Relaxed structures from a DFT study of a free-standing (011) film of 3 cation layers cut from polar orthorhombic (Pca21) HfO2; polar axis c, bare, faces named by its polarization as cut

They can include metastable forms, forms that only their symmetry keeps from distorting, and reference structures, such as a clean host or a free molecule. Many lattices were held, and may come from another functional. Learned potentials proposed many of the starting structures, and made any amorphous part.

A film (6 Hf and 12 O atoms), relaxed in r2SCAN+rVV10:
18
Lattice="5.2247 0 0 0 7.1084 0 0 0 19.1" pbc="T T F"
O 0.514 5.556 7.016
O 1.41 1.983 7.218
O 4.158 2.026 7.19
Hf 0.154 0.313 7.669
Hf 0.182 3.686 7.678
Hf 2.827 1.963 8.72
O 3.724 6.979 8.653
O 3.846 4.16 8.781
O 1.339 0.394 9.327
O 1.397 3.587 9.312
O 4.494 1.976 9.921
Hf 2.706 5.549 10.083
Hf 0.037 0.433 11.049
Hf 5.222 3.585 10.997
O 0.826 5.55 11.012
O 3.446 6.912 11.317
O 3.433 4.224 11.369
O 0.569 2.028 12.084

A film (6 Hf and 12 O atoms), relaxed in r2SCAN+rVV10:
18
Lattice="5.2247 0 0 0 7.1084 0 0 0 19.2" pbc="T T F"
O 1.139 5.332 7.001
O 4.681 1.75 7.224
O 3.933 5.117 7.43
Hf 5.152 6.874 7.63
Hf 0.119 3.656 7.849
O 2.078 3.301 8.314
O 1.615 0.328 8.527
Hf 2.439 5.488 8.763
Hf 2.943 1.743 9.217
O 3.964 7.034 9.234
O 0.466 5.147 9.431
O 4.736 2.679 9.665
O 2.936 5.11 10.661
O 2.202 1.981 10.988
Hf 4.731 5.658 11.131
Hf 0.331 2.267 11.434
O 4.978 0.42 11.858
O 0.014 4.057 12.199

A film (6 Hf and 12 O atoms), relaxed in r2SCAN+rVV10:
18
Lattice="5.2247 0 0 0 7.1084 0 0 0 19.1" pbc="T T F"
O 0.497 5.487 7.015
O 1.373 1.865 7.293
O 4.112 2.105 7.308
Hf 0.109 0.233 7.677
Hf 0.233 3.647 7.804
O 3.618 6.926 8.575
Hf 2.785 1.735 8.796
O 4.221 4.367 9.14
O 1.251 0.247 9.355
O 1.59 3.535 9.355
O 4.503 1.949 9.924
Hf 2.727 5.464 10.219
Hf 5.194 3.608 11.024
Hf 0.063 0.418 11.11
O 0.854 5.514 11.166
O 3.432 6.964 11.294
O 3.444 4.224 11.578
O 0.601 2.016 12.085

A film (6 Hf and 12 O atoms), relaxed in r2SCAN+rVV10:
18
Lattice="5.2247 0 0 0 7.1084 0 0 0 19.3" pbc="T T F"
O 4.982 4.874 6.976
O 5.065 1.234 7.376
Hf 0.247 3.165 7.899
O 2.12 2.647 8.071
Hf 5.073 6.499 8.124
O 3.257 6.685 8.854
O 0.741 4.872 9.341
Hf 2.727 1.743 9.706
O 4.535 2.699 9.695
O 0.86 0.288 9.947
Hf 2.377 5.632 10.464
O 2.122 3.317 10.806
O 3.154 0.424 11.268
Hf 0.191 3.661 11.307
O 4.052 5.165 11.441
Hf 5.086 0.074 11.675
O 1.146 5.593 12.057
O 0.083 1.942 12.324

A film (6 Hf and 12 O atoms), relaxed in r2SCAN+rVV10:
18
Lattice="5.2247 0 0 0 7.1084 0 0 0 19.2" pbc="T T F"
O 4.558 5.137 6.992
O 1.708 2.308 7.432
O 4.404 1.52 7.843
Hf 0.237 3.549 7.927
Hf 5.178 6.689 8
O 1.411 5.27 8.324
Hf 2.766 1.807 9.054
O 3.899 3.663 9.351
O 3.922 6.517 9.548
O 1.269 0.386 9.653
O 1.294 3.239 9.85
Hf 2.425 5.095 10.147
O 3.78 1.633 10.877
Hf 0.014 0.213 11.2
Hf 4.955 3.353 11.273
O 0.788 5.382 11.357
O 3.484 4.594 11.768
O 0.634 1.765 12.208
